Relaxed crystal structures

WSeF2 (P2/m), relaxed in r2SCAN+U+rVV10:
{"group": "P2/m", "cell": {"a": 3.247, "b": 8.292, "c": 6.756, "beta": 99}, "sites": [["W", "2i", 0, 0.1674, 0], ["Se", "2m", 0.3529, 0, 0.7572], ["F", "4o", 0.2847, 0.3288, 0.1642]]}

WSeF2 (P4/mbm), relaxed in r2SCAN+U+rVV10:
{"group": "P4/mbm", "cell": {"a": 5.579, "c": 4.915}, "sites": [["W", "2a", 0, 0, 0], ["Se", "2b", 0, 0, 0.5], ["F", "4g", 0.1771, 0.6771, 0]]}

WSeF2 (P4212), no spin, relaxed in r2SCAN+U+rVV10:
{"group": "P42_12", "cell": {"a": 5.327, "c": 5.471}, "sites": [["W", "2c", 0, 0.5, 0.1117], ["Se", "2c", 0, 0.5, 0.5195], ["F", "4e", 0.1749, 0.1749, 0]]}

WSeF2 (P31m), relaxed in r2SCAN+U+rVV10:
{"group": "P31m", "cell": {"a": 5.72, "c": 15.201}, "sites": [["W", "2b", "1/3", "2/3", 0], ["F", "3c", 0.3538, 0, 0.062], ["F", "3c", 0.6515, 0, 0.9391], ["W", "1a", 0, 0, 0.2701], ["F", "3c", 0.7347, 0, 0.2017], ["F", "3c", 0.2631, 0, 0.3401], ["W", "3c", 0.6668, 0, 0.6452], ["Se", "1a", 0, 0, 0.5364], ["Se", "2b", "1/3", "2/3", 0.5355], ["Se", "1a", 0, 0, 0.755], ["Se", "2b", "1/3", "2/3", 0.7544]]}

WSeF2 (Cmcm), relaxed in r2SCAN+U+rVV10:
{"group": "Cmcm", "cell": {"a": 7.752, "b": 9.914, "c": 7.968}, "sites": [["W", "8d", 0.25, 0.25, 0], ["Se", "8e", 0.1526, 0, 0], ["F", "8f", 0, 0.3074, 0.0586], ["F", "8g", 0.3194, 0.2323, 0.25]]}

WSeF2 (Pnnm), relaxed in r2SCAN+U+rVV10:
{"group": "Pnnm", "cell": {"a": 4.806, "b": 4.994, "c": 11.098}, "sites": [["W", "4e", 0, 0, 0.1699], ["Se", "4g", 0.3108, 0.1751, 0], ["F", "8h", 0.2569, 0.162, 0.3074]]}

WSeF2 (P3), relaxed in r2SCAN+U+rVV10:
{"group": "P3", "cell": {"a": 5.726, "c": 44.582}, "sites": [["W", "1b", "1/3", "2/3", 0.0002], ["W", "1c", "2/3", "1/3", 0], ["F", "3d", 0.3469, 0.0001, 0.0205], ["F", "3d", 0.6482, 0.0002, 0.9791], ["W", "1c", "2/3", "1/3", 0.0872], ["W", "1a", 0, 0, 0.0868], ["F", "3d", 0.6815, 0.6668, 0.1074], ["F", "3d", 0.985, 0.6666, 0.0665], ["W", "1a", 0, 0, 0.1739], ["W", "1b", "1/3", "2/3", 0.1737], ["F", "3d", 0.022, 0.3334, 0.195], ["F", "3d", 0.3212, 0.333, 0.1536], ["W", "1c", "2/3", "1/3", 0.2661], ["F", "3d", 0.3985, 0.3263, 0.2427], ["F", "3d", 0.9343, 0.3433, 0.2899], ["W", "1a", 0, 0, 0.3617], ["F", "3d", 0.7236, 0.9719, 0.3381], ["F", "3d", 0.2759, 0.0275, 0.3854], ["W", "1b", "1/3", "2/3", 0.4568], ["F", "3d", 0.0605, 0.6469, 0.4332], ["F", "3d", 0.6056, 0.6857, 0.4806], ["W", "3d", 0.6678, 0.0011, 0.5847], ["Se", "1a", 0, 0, 0.5473], ["Se", "1b", "1/3", "2/3", 0.5477], ["Se", "1c", "2/3", "1/3", 0.5472], ["Se", "1a", 0, 0, 0.622], ["Se", "1b", "1/3", "2/3", 0.6219], ["Se", "1c", "2/3", "1/3", 0.622], ["W", "1a", 0, 0, 0.7319], ["W", "1b", "1/3", "2/3", 0.7319], ["W", "1c", "2/3", "1/3", 0.7319], ["Se", "3d", 0.6667, 0, 0.6946], ["Se", "3d", 0.6667, 0, 0.7692], ["W", "3d", 0.6679, 0, 0.8792], ["Se", "1a", 0, 0, 0.8418], ["Se", "1b", "1/3", "2/3", 0.8419], ["Se", "1c", "2/3", "1/3", 0.8419], ["Se", "1a", 0, 0, 0.9167], ["Se", "1b", "1/3", "2/3", 0.9163], ["Se", "1c", "2/3", "1/3", 0.9163]]}

WSeF2 (C2/c), relaxed in r2SCAN+U+rVV10:
{"group": "C2/c", "cell": {"a": 12.56, "b": 11.571, "c": 7.735, "beta": 89.41}, "sites": [["W", "8f", 0.2738, 0.0002, -0.0082], ["W", "8f", -0.002, 0.267, 0.0049], ["Se", "8f", 0.1022, 0.0899, 0.1081], ["Se", "8f", 0.1784, 0.821, 0.8761], ["F", "8f", 0.4175, 0.9166, 0.9309], ["F", "8f", 0.369, 0.1375, 0.0687], ["F", "8f", 0.286, 0.9385, 0.2427], ["F", "4e", 0, 0.3409, 0.25], ["F", "4e", 0, 0.786, 0.25]]}

WSeF2 (Pccn), relaxed in r2SCAN+U+rVV10:
{"group": "Pccn", "cell": {"a": 4.77, "b": 9.387, "c": 12.1}, "sites": [["W", "8e", 0.0054, 0.0846, 0.1421], ["Se", "8e", 0.316, 0.086, 0.9681], ["F", "4c", 0.25, 0.25, 0.2164], ["F", "4d", 0.25, 0.75, 0.9049], ["F", "8e", 0.7432, 0.0724, 0.2825]]}

WSeF2 (Cmme), relaxed in r2SCAN+U+rVV10:
{"group": "Cmme", "cell": {"a": 12.51, "b": 23.34, "c": 7.666}, "sites": [["W", "8m", 0, 0.1905, 0.3195], ["W", "8n", 0.111, 0.25, 0.0144], ["W", "16o", 0.1659, 0.0387, 0.3452], ["Se", "8m", 0, 0.161, 0.0012], ["Se", "8n", 0.1608, 0.25, 0.3429], ["Se", "16o", 0.1436, 0.0671, 0.6699], ["F", "8j", 0.25, 0.1977, 0], ["F", "8m", 0, 0.0377, 0.3481], ["F", "8m", 0, 0.1735, 0.558], ["F", "8n", 0.126, 0.25, 0.7686], ["F", "16o", 0.1196, 0.1253, 0.3262], ["F", "16o", 0.1458, 0.047, 0.1044]]}
